Relaxed surfaces of Mn5Al8 (R3m)

Miller indices refer to the conventional cell with roughly a = 12.6 Å, c = 7.7 Å. A slab's termination, or an adsorbate's site, needn't be the most stable one. Unless it was free, the lattice is the bulk crystal's, which may come from another functional.

A (10-11) slab (32 Al and 20 Mn atoms, net moment 13.8 μB), relaxed in r2SCAN with the first 26 atoms held:
52
Lattice="7.8404 0 0 -2.6689 7.4716 0 0 0 26.6302" pbc="T T F"
Al 1.288 1.891 5.915
Al 4.001 1.711 6.018
Al 0.023 4.401 6.067
Al 5.117 4.924 6.194
Al 2.646 6.629 6.203
Al 6.561 1.829 6.399
Al -0.247 6.959 6.41
Mn 2.659 3.933 6.72
Al 0.323 0.422 8.136
Mn 4.939 3.091 8.13
Mn 2.713 1.386 8.241
Mn 0.354 3.07 8.242
Mn 1.202 5.733 8.226
Mn 3.984 5.862 8.368
Al -1.292 5.232 8.547
Al 5.211 0.551 8.618
Mn 2.558 3.707 9.213
Al 6.568 2.444 10.191
Al 0.015 7.107 10.194
Al 4.751 4.431 10.406
Al 2.462 5.986 10.392
Mn 1.244 1.768 10.458
Mn 4.02 1.936 10.573
Mn 0.374 4.566 10.613
Al 4.921 7.143 10.587
Al 2.466 3.614 11.819
Al 5.533 0.714 12.297
Al -1.24 5.559 12.342
Al 2.66 1.026 12.61
Al -0.004 2.907 12.613
Al 3.949 5.733 12.648
Al 4.973 3.202 12.865
Al 1.278 5.841 12.863
Mn 0.197 0.301 13.172
Al 2.923 4.258 14.633
Mn 5.401 5.157 14.63
Mn -0.307 6.871 14.642
Mn 6.503 2.05 14.661
Mn 2.973 6.945 14.657
Mn 1.424 2.131 14.815
Al 3.957 1.521 15.027
Al 0.014 4.305 15.078
Mn 0.051 0.026 15.716
Al 5.234 3.439 16.613
Al 1.372 6.171 16.609
Mn 3.868 5.611 16.9
Al -0.108 2.349 17.03
Mn -1.187 5.657 17.039
Al 2.305 0.747 17.078
Mn 5.595 0.828 17.067
Al 2.358 3.468 17.061
Al 5.153 7.388 18.3

A (10-11) slab with H added as an adsorbate (32 Al, 1 H and 20 Mn atoms, net moment 13.5 μB), relaxed in r2SCAN with the first 26 atoms held:
53
Lattice="7.8404 0 0 -2.6689 7.4716 0 0 0 26.6302" pbc="T T F"
Al 5.141 7.364 5.84
Al 2.293 0.721 7.071
Mn 5.586 0.803 7.077
Al -0.122 2.322 7.114
Al 2.344 3.447 7.089
Mn -1.197 5.633 7.099
Mn 3.858 5.584 7.233
Al 5.223 3.408 7.512
Al 1.358 6.145 7.515
Mn 0.037 0 8.429
Al 3.952 1.5 9.113
Al 0.018 4.283 9.057
Mn 1.418 2.109 9.311
Mn 6.491 2.043 9.5
Al 2.922 4.231 9.52
Mn 5.402 5.119 9.484
Mn -0.307 6.839 9.516
Mn 2.945 6.903 9.466
Mn 0.198 0.298 10.965
Al 4.982 3.195 11.274
Al 1.276 5.841 11.289
Al 2.64 1.041 11.511
Al 0.016 2.884 11.517
Al 3.953 5.723 11.478
Al 5.533 0.712 11.819
Al -1.243 5.544 11.793
Al 2.477 3.619 12.324
Mn 4.025 1.946 13.546
Mn 0.364 4.551 13.531
Al 4.919 7.148 13.536
Mn 1.248 1.764 13.653
Al 4.784 4.422 13.741
Al 2.467 5.977 13.735
Al 0.032 7.112 13.942
Al 6.574 2.422 13.964
Mn 2.574 3.705 14.93
Al 5.186 0.54 15.496
Al -1.274 5.226 15.585
Mn 3.991 5.857 15.761
Mn 2.701 1.393 15.895
Mn 0.384 3.057 15.9
Mn 1.216 5.725 15.924
Al 0.32 0.409 15.955
Mn 4.952 3.091 16.018
Mn 2.682 3.898 17.472
Al 6.576 1.823 17.702
Al -0.212 6.974 17.735
Al 5.121 4.969 17.929
Al 2.673 6.606 17.931
Al -0.01 4.41 18.038
Al 4.046 1.686 18.056
Al 1.268 1.841 18.139
H 2.798 2.848 18.927

A (10-11) slab with H added as an adsorbate (32 Al, 1 H and 20 Mn atoms, net moment 13.5 μB), relaxed in r2SCAN with the first 26 atoms held:
53
Lattice="7.8404 0 0 -2.6689 7.4716 0 0 0 26.6302" pbc="T T F"
Al 5.141 7.364 5.84
Al 2.293 0.721 7.071
Mn 5.586 0.803 7.077
Al -0.122 2.322 7.114
Al 2.344 3.447 7.089
Mn -1.197 5.633 7.099
Mn 3.858 5.584 7.233
Al 5.223 3.408 7.512
Al 1.358 6.145 7.515
Mn 0.037 0 8.429
Al 3.952 1.5 9.113
Al 0.018 4.283 9.057
Mn 1.418 2.109 9.311
Mn 6.491 2.043 9.5
Al 2.922 4.231 9.52
Mn 5.402 5.119 9.484
Mn -0.307 6.839 9.516
Mn 2.945 6.903 9.466
Mn 0.198 0.298 10.965
Al 4.982 3.195 11.274
Al 1.276 5.841 11.289
Al 2.64 1.041 11.511
Al 0.016 2.884 11.517
Al 3.953 5.723 11.478
Al 5.533 0.712 11.819
Al -1.243 5.544 11.793
Al 2.475 3.616 12.32
Mn 4.03 1.941 13.548
Mn 0.37 4.547 13.527
Al 4.925 7.155 13.534
Mn 1.247 1.768 13.671
Al 4.78 4.428 13.735
Al 2.47 5.994 13.727
Al 0.022 7.11 13.939
Al 6.579 2.428 13.98
Mn 2.559 3.713 14.922
Al 5.204 0.54 15.523
Al -1.264 5.214 15.573
Mn 3.998 5.859 15.783
Al 0.308 0.462 15.943
Mn 2.722 1.382 15.904
Mn 0.378 3.074 15.924
Mn 1.216 5.744 15.878
Mn 4.914 3.085 15.984
Mn 2.743 3.949 17.445
Al 6.607 1.978 17.697
Al -0.286 6.958 17.666
Al 5.224 4.917 17.944
Al 2.587 6.599 17.943
Al 4.063 1.663 18.128
Al 0.187 4.485 18.062
Al 1.358 1.937 18.18
H -0.081 1.438 18.999

A (10-11) slab with N added as an adsorbate (32 Al, 20 Mn and 1 N atoms, net moment 13.4 μB), relaxed in r2SCAN with the first 26 atoms held:
53
Lattice="7.8404 0 0 -2.6689 7.4716 0 0 0 26.6302" pbc="T T F"
Al 5.141 7.364 5.84
Al 2.293 0.721 7.071
Mn 5.586 0.803 7.077
Al -0.122 2.322 7.114
Al 2.344 3.447 7.089
Mn -1.197 5.633 7.099
Mn 3.858 5.584 7.233
Al 5.223 3.408 7.512
Al 1.358 6.145 7.515
Mn 0.037 0 8.429
Al 3.952 1.5 9.113
Al 0.018 4.283 9.057
Mn 1.418 2.109 9.311
Mn 6.491 2.043 9.5
Al 2.922 4.231 9.52
Mn 5.402 5.119 9.484
Mn -0.307 6.839 9.516
Mn 2.945 6.903 9.466
Mn 0.198 0.298 10.965
Al 4.982 3.195 11.274
Al 1.276 5.841 11.289
Al 2.64 1.041 11.511
Al 0.016 2.884 11.517
Al 3.953 5.723 11.478
Al 5.533 0.712 11.819
Al -1.243 5.544 11.793
Al 2.474 3.614 12.321
Mn 0.362 4.547 13.53
Al 4.919 7.156 13.529
Mn 4.019 1.938 13.562
Mn 1.247 1.762 13.668
Al 2.468 5.982 13.727
Al 4.779 4.422 13.754
Al 0.009 7.107 13.941
Al 6.568 2.41 13.956
Mn 2.568 3.696 14.924
Al 5.203 0.546 15.515
Al -1.282 5.222 15.599
Mn 3.981 5.882 15.771
Al 0.367 0.42 15.936
Mn 2.721 1.369 15.932
Mn 0.35 3.068 15.905
Mn 1.202 5.738 15.885
Mn 4.967 3.086 16.064
Mn 2.709 3.936 17.407
Al 6.593 1.685 17.696
Al -0.323 6.933 17.823
Al 2.548 6.59 17.932
Al 5.063 5.099 17.991
Al 4.02 1.695 18.146
Al 0.157 4.379 18.095
Al 1.311 1.935 18.221
N -1.148 5.513 18.69

A (10-11) slab (32 Al and 20 Mn atoms, net moment 9.5 μB), relaxed in RPBE with the first 39 atoms held:
52
Lattice="7.8185 0 0 -2.637 7.4331 0 0 0 26.4848" pbc="T T F"
Al 1.362 1.923 5.86
Al 0.28 4.448 5.944
Al 4.069 1.714 5.971
Al 5.148 4.818 6.13
Al 2.701 6.513 6.123
Al 6.597 2.093 6.466
Al -0.237 6.941 6.456
Mn 2.742 3.917 6.705
Al 0.344 0.461 8.11
Mn 4.834 3.077 8.121
Mn 2.748 1.43 8.195
Mn 0.531 3.115 8.181
Mn 1.249 5.649 8.162
Mn 4.029 5.82 8.313
Al 5.183 0.539 8.502
Al -1.233 5.075 8.467
Mn 2.576 3.722 9.127
Al 6.612 2.469 9.996
Al 0.06 7.069 10.041
Mn 1.304 1.811 10.287
Al 4.77 4.408 10.318
Al 2.505 5.981 10.317
Mn 4.048 1.949 10.502
Mn 0.452 4.537 10.529
Al 4.995 7.189 10.589
Al 2.497 3.601 11.711
Al 5.564 0.739 12.274
Al -1.165 5.513 12.276
Al 2.538 1.024 12.493
Al 0.079 2.759 12.476
Al 3.994 5.695 12.581
Al 5.022 3.208 12.819
Al 1.329 5.888 12.836
Mn 0.186 0.248 13.176
Mn 6.495 1.979 14.511
Al 2.948 4.198 14.547
Mn -0.383 6.807 14.497
Mn 5.41 5.138 14.569
Mn 3.085 6.872 14.575
Mn 1.413 2.05 14.711
Al 3.966 1.365 14.876
Al -0.012 4.231 14.905
Mn 0.049 0.071 15.511
Al 1.39 6.137 16.401
Al 5.228 3.406 16.476
Mn 3.885 5.608 16.58
Mn -1.22 5.718 16.719
Mn 5.691 0.764 16.782
Al 2.274 0.722 16.925
Al -0.073 2.315 16.908
Al 2.382 3.466 17.018
Al 5.114 7.247 18.093

A (10-11) slab with N added as an adsorbate (32 Al, 20 Mn and 1 N atoms, net moment 9.8 μB), relaxed in RPBE with the first 35 atoms held:
53
Lattice="7.8185 0 0 -2.637 7.4331 0 0 0 26.4848" pbc="T T F"
Al 5.131 7.278 5.895
Al 2.395 3.498 6.961
Al 2.287 0.748 7.078
Al -0.062 2.346 7.094
Mn 5.703 0.786 7.198
Mn -1.215 5.737 7.268
Mn 3.895 5.633 7.403
Al 5.232 3.423 7.5
Al 1.396 6.153 7.579
Mn 0.06 0.094 8.477
Al 4 1.376 9.119
Al -0.018 4.267 9.103
Mn 1.447 2.116 9.272
Al 2.948 4.198 9.437
Mn 5.41 5.138 9.416
Mn 3.085 6.872 9.41
Mn 6.495 1.979 9.474
Mn -0.383 6.807 9.487
Mn 0.186 0.248 10.809
Al 1.329 5.888 11.149
Al 5.022 3.208 11.166
Al 3.994 5.695 11.404
Al 2.538 1.024 11.492
Al 0.079 2.759 11.509
Al 5.564 0.739 11.711
Al -1.165 5.513 11.709
Al 2.497 3.601 12.274
Al 4.995 7.189 13.396
Mn 4.048 1.949 13.483
Mn 0.452 4.537 13.456
Mn 1.304 1.811 13.698
Al 4.77 4.408 13.667
Al 2.505 5.981 13.668
Al 0.06 7.069 13.944
Al 6.612 2.469 13.989
Mn 2.593 3.705 14.877
Al 5.182 0.543 15.456
Al -1.229 5.09 15.519
Mn 4.025 5.831 15.651
Al 0.378 0.438 15.842
Mn 2.748 1.406 15.849
Mn 0.508 3.124 15.814
Mn 1.25 5.662 15.812
Mn 4.878 3.092 15.922
Mn 2.772 3.94 17.262
Al 6.614 1.926 17.487
Al -0.297 6.912 17.653
Al 2.633 6.522 17.843
Al 5.104 4.999 17.877
Al 4.082 1.74 18.042
Al 0.336 4.423 18.041
Al 1.377 1.971 18.119
N -1.079 5.486 18.608

A (10-11) slab (32 Al and 20 Mn atoms, net moment 9.7 μB), relaxed in RPBE with the first 35 atoms held:
52
Lattice="7.8185 0 0 -2.637 7.4331 0 0 0 26.4848" pbc="T T F"
Al 5.131 7.278 5.895
Al 2.395 3.498 6.961
Al 2.287 0.748 7.078
Al -0.062 2.346 7.094
Mn 5.703 0.786 7.198
Mn -1.215 5.737 7.268
Mn 3.895 5.633 7.403
Al 5.232 3.423 7.5
Al 1.396 6.153 7.579
Mn 0.06 0.094 8.477
Al 4 1.376 9.119
Al -0.018 4.267 9.103
Mn 1.447 2.116 9.272
Al 2.948 4.198 9.437
Mn 5.41 5.138 9.416
Mn 3.085 6.872 9.41
Mn 6.495 1.979 9.474
Mn -0.383 6.807 9.487
Mn 0.186 0.248 10.809
Al 1.329 5.888 11.149
Al 5.022 3.208 11.166
Al 3.994 5.695 11.404
Al 2.538 1.024 11.492
Al 0.079 2.759 11.509
Al 5.564 0.739 11.711
Al -1.165 5.513 11.709
Al 2.497 3.601 12.274
Al 4.995 7.189 13.396
Mn 4.048 1.949 13.483
Mn 0.452 4.537 13.456
Mn 1.304 1.811 13.698
Al 4.77 4.408 13.667
Al 2.505 5.981 13.668
Al 0.06 7.069 13.944
Al 6.612 2.469 13.989
Mn 2.59 3.711 14.873
Al 5.186 0.536 15.485
Al -1.23 5.075 15.518
Mn 4.032 5.819 15.674
Mn 2.751 1.426 15.793
Mn 0.529 3.111 15.806
Mn 1.253 5.645 15.824
Al 0.346 0.458 15.875
Mn 4.845 3.073 15.872
Mn 2.747 3.911 17.287
Al 6.601 2.082 17.531
Al -0.235 6.935 17.53
Al 5.153 4.82 17.858
Al 2.702 6.507 17.866
Al 4.071 1.705 18.019
Al 0.286 4.444 18.044
Al 1.365 1.916 18.131
